Relaxed structures: NaHf2N3

In NaHf2N3, every Na atom was replaced by Li or Ag. Each began in the structure of NaHf2N3, and the atoms and the lattice relaxed within its symmetry.

NaHf2N3 (P-3m1), relaxed in PBEsol (Quantum ESPRESSO):
{"group": "P-3m1", "cell": {"a": 3.232, "c": 8.301}, "sites": [["Hf", "2d", "1/3", "2/3", 0.3299], ["N", "1b", 0, 0, 0.5], ["N", "2d", "1/3", "2/3", 0.7872], ["Na", "1a", 0, 0, 0]]}

NaHf2N3 (P-3m1), relaxed in BEEF-vdW (VASP):
{"group": "P-3m1", "cell": {"a": 3.25, "c": 8.38}, "sites": [["Hf", "2d", "1/3", "2/3", 0.3298], ["N", "1b", 0, 0, 0.5], ["N", "2d", "1/3", "2/3", 0.7869], ["Na", "1a", 0, 0, 0]]}

NaHf2N3 (P-3m1), relaxed in LDA (GPAW):
{"group": "P-3m1", "cell": {"a": 3.199, "c": 8.172}, "sites": [["Hf", "2d", "1/3", "2/3", 0.329], ["N", "1b", 0, 0, 0.5], ["N", "2d", "1/3", "2/3", 0.7896], ["Na", "1a", 0, 0, 0]]}

NaHf2N3 (P-3m1), relaxed in HSE06 (VASP):
{"group": "P-3m1", "cell": {"a": 3.225, "c": 8.315}, "sites": [["Hf", "2d", "1/3", "2/3", 0.3299], ["N", "1b", 0, 0, 0.5], ["N", "2d", "1/3", "2/3", 0.7857], ["Na", "1a", 0, 0, 0]]}

LiHf2N3 (P-3m1), relaxed in PBEsol (Quantum ESPRESSO):
{"group": "P-3m1", "cell": {"a": 3.207, "c": 7.686}, "sites": [["Hf", "2d", "1/3", "2/3", 0.3159], ["Li", "1a", 0, 0, 0], ["N", "1b", 0, 0, 0.5], ["N", "2d", "1/3", "2/3", 0.812]]}

LiHf2N3 (P-3m1), relaxed in BEEF-vdW (VASP):
{"group": "P-3m1", "cell": {"a": 3.223, "c": 7.754}, "sites": [["Hf", "2d", "1/3", "2/3", 0.3156], ["Li", "1a", 0, 0, 0], ["N", "1b", 0, 0, 0.5], ["N", "2d", "1/3", "2/3", 0.812]]}

LiHf2N3 (P-3m1), relaxed in LDA (GPAW):
{"group": "P-3m1", "cell": {"a": 3.177, "c": 7.6}, "sites": [["Hf", "2d", "1/3", "2/3", 0.3157], ["Li", "1a", 0, 0, 0], ["N", "1b", 0, 0, 0.5], ["N", "2d", "1/3", "2/3", 0.813]]}

LiHf2N3 (P-3m1), relaxed in HSE06 (VASP):
{"group": "P-3m1", "cell": {"a": 3.2, "c": 7.706}, "sites": [["Hf", "2d", "1/3", "2/3", 0.3161], ["Li", "1a", 0, 0, 0], ["N", "1b", 0, 0, 0.5], ["N", "2d", "1/3", "2/3", 0.8098]]}

AgHf2N3 (P-3m1), unstable to distortion according to a learned potential, relaxed in BEEF-vdW (VASP):
{"group": "P-3m1", "cell": {"a": 3.276, "c": 8.494}, "sites": [["Ag", "1a", 0, 0, 0], ["Hf", "2d", "1/3", "2/3", 0.3319], ["N", "1b", 0, 0, 0.5], ["N", "2d", "1/3", "2/3", 0.7756]]}

AgHf2N3 (P-3m1), unstable to distortion according to a learned potential, relaxed in LDA (GPAW):
{"group": "P-3m1", "cell": {"a": 3.231, "c": 8.061}, "sites": [["Ag", "1a", 0, 0, 0], ["Hf", "2d", "1/3", "2/3", 0.3268], ["N", "1b", 0, 0, 0.5], ["N", "2d", "1/3", "2/3", 0.7855]]}

AgHf2N3 (P-3m1), unstable to distortion according to a learned potential, relaxed in r2SCAN (VASP):
{"group": "P-3m1", "cell": {"a": 3.253, "c": 8.347}, "sites": [["Ag", "1a", 0, 0, 0], ["Hf", "2d", "1/3", "2/3", 0.33], ["N", "1b", 0, 0, 0.5], ["N", "2d", "1/3", "2/3", 0.779]]}

AgHf2N3 (P-3m1), unstable to distortion according to a learned potential, relaxed in HSE06 (VASP):
{"group": "P-3m1", "cell": {"a": 3.248, "c": 8.348}, "sites": [["Ag", "1a", 0, 0, 0], ["Hf", "2d", "1/3", "2/3", 0.3305], ["N", "1b", 0, 0, 0.5], ["N", "2d", "1/3", "2/3", 0.7781]]}

AgHf2N3 (P-3m1), held on the lattice of NaHf2N3, relaxed in PBEsol (Quantum ESPRESSO):
{"group": "P-3m1", "cell": {"a": 3.232, "c": 8.301}, "sites": [["Ag", "1a", 0, 0, 0], ["Hf", "2d", "1/3", "2/3", 0.3289], ["N", "1b", 0, 0, 0.5], ["N", "2d", "1/3", "2/3", 0.7827]]}

AgHf2N3 (P-3m1), held on the lattice of NaHf2N3, relaxed in BEEF-vdW (VASP):
{"group": "P-3m1", "cell": {"a": 3.25, "c": 8.38}, "sites": [["Ag", "1a", 0, 0, 0], ["Hf", "2d", "1/3", "2/3", 0.3307], ["N", "1b", 0, 0, 0.5], ["N", "2d", "1/3", "2/3", 0.7789]]}

AgHf2N3 (P-3m1), held on the lattice of NaHf2N3, relaxed in LDA (GPAW):
{"group": "P-3m1", "cell": {"a": 3.199, "c": 8.172}, "sites": [["Ag", "1a", 0, 0, 0], ["Hf", "2d", "1/3", "2/3", 0.3283], ["N", "1b", 0, 0, 0.5], ["N", "2d", "1/3", "2/3", 0.785]]}

AgHf2N3 (P-3m1), held on the lattice of NaHf2N3, relaxed in r2SCAN (VASP):
{"group": "P-3m1", "cell": {"a": 3.23, "c": 8.288}, "sites": [["Ag", "1a", 0, 0, 0], ["Hf", "2d", "1/3", "2/3", 0.3295], ["N", "1b", 0, 0, 0.5], ["N", "2d", "1/3", "2/3", 0.7811]]}

AgHf2N3 (P-3m1), held on the lattice of NaHf2N3, relaxed in HSE06 (VASP):
{"group": "P-3m1", "cell": {"a": 3.225, "c": 8.315}, "sites": [["Ag", "1a", 0, 0, 0], ["Hf", "2d", "1/3", "2/3", 0.3302], ["N", "1b", 0, 0, 0.5], ["N", "2d", "1/3", "2/3", 0.7798]]}
